Relaxed structures: R-3c LaAlO3(11-20) on Cc Cu2GeS3(010)

2 cells of LaAlO3(11-20) on 2 of Cu2GeS3(010), with [2-201] along [101]; the film is strained by −1.6% and −2.2% in the plane and +1.1% along its normal. The learned potential PET-MAD placed the film on the substrate, for up to three pairs of terminations. DFT then relaxed up to 6 Å on each side of the interface, with the rest of the substrate held and the rest of the film rigid, and the same atoms of each slab alone.

The interface (28 Al, 32 Cu, 16 Ge, 28 La, 84 O and 48 S atoms), relaxed in r2SCAN+rVV10:
236
Lattice="-4.3048 6.0674 0 -8.4963 -6.0674 0 0 0 56" pbc="T T F"
S -10.55 -0.777 7.491
S -4.15 -0.777 7.491
S -8.415 -3.732 7.584
S -6.32 2.336 7.584
Ge -10.279 -2.809 8.172
Ge -8.184 3.259 8.172
Cu -12.375 0.239 8.279
Cu -5.974 0.239 8.279
Cu -9.631 -0.06 9.482
Cu -3.231 -0.06 9.482
S -9.548 2.242 9.539
S -3.148 2.242 9.539
Cu -7.413 -3.082 9.562
S -7.436 -0.78 9.633
Cu -5.318 2.985 9.562
S -5.34 5.287 9.633
Cu -10.644 -3.025 11.442
Cu -4.243 -3.025 11.442
S -10.6 -0.742 11.441
S -4.199 -0.742 11.441
Ge -6.319 -0.128 11.411
Ge -4.224 5.94 11.411
S -8.486 -3.848 11.458
S -6.39 2.219 11.458
S -7.449 -0.81 13.309
Cu -9.601 -0.001 13.337
Cu -3.2 -0.001 13.337
S -9.55 2.277 13.33
S -3.15 2.277 13.33
S -5.353 5.258 13.309
Ge -7.357 -3.15 13.364
Ge -5.261 2.917 13.364
S -8.473 -3.805 15.15
S -6.377 2.263 15.15
Cu -10.616 -3.036 15.203
S -10.626 -0.771 15.211
S -4.225 -0.771 15.211
Cu -12.768 -0.002 15.157
Cu -6.367 -0.002 15.157
Cu -8.52 3.032 15.203
Cu -7.448 -3.034 17.023
S -7.398 -0.757 17.03
Ge -9.51 -0.117 16.997
Ge -3.109 -0.117 16.997
Cu -5.352 3.033 17.023
S -5.302 5.311 17.03
S -9.601 2.224 17.052
S -3.2 2.224 17.052
S -8.446 -3.791 18.915
Ge -10.557 -3.15 18.948
S -10.649 -0.81 18.894
S -4.248 -0.81 18.894
Cu -6.4 -0.001 18.922
Cu 0 -0.001 18.922
S -6.35 2.277 18.915
Ge -8.462 2.917 18.948
Cu -9.568 -0.002 20.742
Cu -3.167 -0.002 20.742
S -9.578 2.263 20.735
S -3.177 2.263 20.735
Cu -7.415 -3.036 20.788
S -7.425 -0.771 20.796
Cu -5.32 3.032 20.788
S -5.329 5.297 20.796
S -8.496 -3.843 22.637
Cu -4.248 -3.034 22.608
S -10.598 -0.757 22.615
S -4.197 -0.757 22.615
Ge -12.71 -0.117 22.582
Ge -6.309 -0.117 22.582
S -6.401 2.224 22.637
Cu -2.152 3.033 22.608
Ge -7.343 -3.151 24.533
S -7.474 -0.804 24.474
Cu -3.186 0.01 24.517
S -9.538 2.239 24.477
S -3.143 2.271 24.465
Ge -5.253 2.929 24.538
S -5.343 5.273 24.482
Cu -9.656 -0.035 24.591
S -8.494 -3.807 26.328
Cu -10.612 -3.047 26.341
Cu -4.191 -2.974 26.308
Cu -6.302 0.008 26.267
S -6.39 2.268 26.329
S -4.194 -0.742 26.373
Cu -12.744 0.018 26.351
S -10.649 -0.802 26.494
Cu -7.052 -2.789 27.676
S -1.141 -0.782 28.038
S -3.218 2.186 28.066
Cu -5.28 3.043 28.143
S -7.348 -0.643 28.176
Ge -9.434 0.065 28.164
S -9.449 2.269 28.205
Ge -3.308 -0.086 28.396
O -9.765 -0.222 29.929
O -5.381 2.931 30.115
O -5.792 -1.869 30.335
O -1.477 1.215 30.301
La -3.391 2.074 31.147
La -5.57 5.149 31.069
La -7.621 -0.945 31.215
O -11.893 0.606 31.174
La -9.796 2.132 31.176
O -7.678 3.602 31.199
O -9.751 -2.44 31.321
Al -4.547 -1.029 31.324
Al -10.763 -0.853 31.343
O -5.532 0.58 31.331
Al -6.478 2.204 31.349
Al -8.808 -4.076 31.381
O -7.494 -3.167 32.397
O -3.24 -0.143 32.397
O -7.764 1.32 32.389
O -3.531 4.365 32.375
O -9.87 -0.168 32.715
O -5.653 2.848 32.788
O -5.326 -1.642 32.852
O -1.067 1.386 32.875
O -7.635 -0.929 33.842
O -3.379 2.111 33.837
Al -8.715 0.572 33.948
Al -4.473 3.603 33.949
La -9.76 -2.452 33.977
Al -6.539 -2.422 33.973
La -11.904 0.58 34.002
La -5.5 0.593 33.967
Al -2.296 0.605 33.962
La -7.65 3.632 33.99
O -9.79 2.098 34.065
O -5.537 5.136 34.093
O -7.708 -3.169 35.256
O -3.462 -0.131 35.257
O -7.572 1.304 35.263
O -3.317 4.339 35.258
O -5.606 -1.646 35.405
O -9.686 -0.229 35.352
O -1.357 1.394 35.404
O -5.424 2.805 35.376
O -11.908 0.59 36.518
O -7.66 3.624 36.518
Al -8.68 -3.962 36.675
Al -10.833 -0.928 36.675
La -7.633 -0.928 36.685
Al -4.432 -0.928 36.675
La -9.785 2.106 36.666
Al -6.585 2.106 36.675
La -3.384 2.105 36.685
La -5.537 5.139 36.666
O -9.759 -2.446 36.83
O -5.511 0.587 36.83
O -5.473 -1.802 37.975
O -9.786 -0.056 37.972
O -1.225 1.231 37.975
O -5.538 2.978 37.972
O -7.599 -3.317 38.08
O -3.351 -0.283 38.08
O -7.663 1.463 38.082
O -3.415 4.497 38.082
O -7.631 -0.927 39.222
O -3.383 2.107 39.222
La -9.756 -2.445 39.37
Al -6.556 -2.445 39.378
La -11.909 0.589 39.388
Al -8.709 0.589 39.379
La -5.508 0.589 39.37
Al -2.308 0.589 39.378
La -7.661 3.622 39.388
Al -4.46 3.623 39.379
O -9.787 2.104 39.533
O -5.539 5.138 39.533
O -5.51 -1.572 40.675
O -9.749 -0.286 40.678
O -1.261 1.461 40.675
O -5.501 2.748 40.678
O -7.635 -3.087 40.786
O -3.387 -0.054 40.786
O -7.628 1.234 40.783
O -3.379 4.268 40.783
O -11.908 0.59 41.925
O -7.66 3.624 41.925
Al -8.68 -3.962 42.082
Al -10.833 -0.928 42.082
La -7.633 -0.928 42.092
Al -4.432 -0.928 42.082
La -9.785 2.106 42.073
Al -6.585 2.106 42.082
La -3.384 2.105 42.092
La -5.537 5.139 42.073
O -9.759 -2.446 42.237
O -5.511 0.587 42.237
O -7.518 -3.255 43.368
O -3.27 -0.221 43.368
O -7.747 1.396 43.368
O -3.498 4.43 43.368
O -5.412 -1.73 43.479
O -9.852 -0.129 43.478
O -1.164 1.303 43.479
O -5.604 2.905 43.478
O -7.632 -0.93 44.669
O -3.384 2.103 44.669
Al -6.56 -2.456 44.785
La -9.758 -2.445 44.752
La -11.911 0.589 44.781
Al -8.707 0.596 44.784
La -5.51 0.589 44.752
Al -2.312 0.577 44.785
La -7.662 3.622 44.781
Al -4.459 3.629 44.784
O -9.785 2.104 44.902
O -5.537 5.138 44.902
O -7.751 -3.219 45.934
O -3.503 -0.186 45.934
O -7.516 1.356 45.935
O -3.268 4.39 45.935
O -5.585 -1.685 46.334
O -9.683 -0.178 46.332
O -1.336 1.349 46.334
O -5.435 2.856 46.332
Al -8.524 -3.828 47.427
Al -10.992 -1.067 47.426
Al -4.276 -0.794 47.427
Al -6.744 1.967 47.426
O -11.909 0.586 47.508
La -9.786 2.104 47.527
O -7.661 3.62 47.508
La -5.538 5.138 47.527
La -7.635 -0.93 47.587
La -3.387 2.104 47.587
O -9.758 -2.445 47.657
O -5.51 0.588 47.657
O -7.318 -3.022 48.543
O -3.07 0.012 48.543
O -7.951 1.159 48.542
O -3.703 4.193 48.542

The strained slab of R-3c LaAlO3(11-20) alone (28 Al, 28 La and 84 O atoms), relaxed in r2SCAN+rVV10:
140
Lattice="-4.3048 6.0674 0 -8.4963 -6.0674 0 0 0 32" pbc="T T F"
O -5.794 -1.868 6.826
O -9.487 0.003 6.826
O -1.545 1.166 6.826
O -5.239 3.037 6.826
O -11.916 0.585 7.724
O -7.668 3.619 7.724
La -7.641 -0.932 7.826
La -9.793 2.102 7.763
La -3.392 2.102 7.826
La -5.545 5.136 7.763
Al -8.846 -4.102 7.942
O -9.765 -2.449 7.872
Al -4.597 -1.068 7.942
Al -10.683 -0.796 7.942
O -5.517 0.585 7.872
Al -6.435 2.238 7.942
O -7.532 -3.208 9.021
O -3.284 -0.175 9.02
O -7.749 1.346 9.02
O -3.501 4.38 9.02
O -5.365 -1.676 9.435
O -9.915 -0.188 9.435
O -1.117 1.358 9.435
O -5.667 2.846 9.435
O -7.639 -0.931 10.454
O -3.391 2.103 10.454
La -9.764 -2.448 10.582
Al -6.559 -2.435 10.585
La -11.917 0.586 10.611
Al -8.722 0.572 10.585
La -5.516 0.585 10.582
Al -2.311 0.599 10.585
La -7.668 3.619 10.611
Al -4.474 3.606 10.585
O -9.793 2.102 10.699
O -5.545 5.136 10.698
O -7.713 -3.163 11.884
O -3.464 -0.13 11.884
O -7.569 1.303 11.885
O -3.321 4.336 11.885
O -5.604 -1.637 12.005
O -9.674 -0.227 12.004
O -1.356 1.396 12.005
O -5.426 2.806 12.004
O -11.915 0.587 13.14
O -7.667 3.621 13.14
Al -8.687 -3.964 13.297
Al -10.84 -0.931 13.296
La -7.64 -0.931 13.306
Al -4.439 -0.931 13.297
La -9.792 2.103 13.288
Al -6.592 2.103 13.296
La -3.391 2.103 13.306
La -5.543 5.137 13.288
O -9.766 -2.449 13.452
O -5.518 0.585 13.452
O -5.48 -1.805 14.597
O -9.793 -0.058 14.594
O -1.232 1.228 14.597
O -5.545 2.975 14.594
O -7.606 -3.319 14.701
O -3.358 -0.286 14.701
O -7.67 1.46 14.704
O -3.422 4.494 14.704
O -7.638 -0.93 15.843
O -3.39 2.104 15.843
La -9.763 -2.448 15.991
Al -6.563 -2.448 16
La -11.916 0.586 16.01
Al -8.716 0.586 16
La -5.515 0.586 15.991
Al -2.315 0.586 16
La -7.668 3.62 16.01
Al -4.467 3.62 16
O -9.794 2.101 16.155
O -5.546 5.135 16.155
O -5.517 -1.575 17.297
O -9.756 -0.288 17.3
O -1.268 1.458 17.297
O -5.508 2.745 17.3
O -7.642 -3.09 17.408
O -3.394 -0.057 17.408
O -7.635 1.231 17.405
O -3.386 4.265 17.405
O -11.915 0.587 18.547
O -7.667 3.621 18.547
Al -8.687 -3.964 18.704
Al -10.84 -0.931 18.704
La -7.64 -0.931 18.713
Al -4.439 -0.931 18.704
La -9.792 2.103 18.695
Al -6.592 2.103 18.704
La -3.391 2.103 18.713
La -5.543 5.137 18.695
O -9.766 -2.449 18.859
O -5.518 0.585 18.859
O -7.525 -3.257 19.99
O -3.277 -0.224 19.99
O -7.753 1.394 19.99
O -3.505 4.427 19.99
O -5.419 -1.733 20.101
O -9.859 -0.132 20.1
O -1.17 1.3 20.101
O -5.611 2.902 20.1
O -7.639 -0.933 21.291
O -3.391 2.101 21.291
Al -6.567 -2.459 21.406
La -9.766 -2.448 21.374
La -11.918 0.586 21.403
Al -8.714 0.593 21.406
La -5.517 0.586 21.374
Al -2.318 0.575 21.406
La -7.669 3.619 21.403
Al -4.466 3.627 21.406
O -9.792 2.101 21.524
O -5.544 5.135 21.524
O -7.758 -3.222 22.556
O -3.51 -0.188 22.556
O -7.524 1.354 22.557
O -3.275 4.387 22.557
O -5.592 -1.687 22.956
O -9.69 -0.18 22.953
O -1.343 1.346 22.956
O -5.442 2.853 22.953
Al -8.531 -3.831 24.049
Al -10.999 -1.07 24.048
Al -4.283 -0.797 24.049
Al -6.751 1.964 24.048
O -11.916 0.584 24.13
La -9.793 2.102 24.148
O -7.668 3.617 24.13
La -5.545 5.135 24.148
La -7.642 -0.933 24.209
La -3.394 2.101 24.209
O -9.765 -2.448 24.279
O -5.516 0.586 24.279
O -7.325 -3.024 25.165
O -3.077 0.009 25.165
O -7.958 1.156 25.163
O -3.71 4.19 25.163
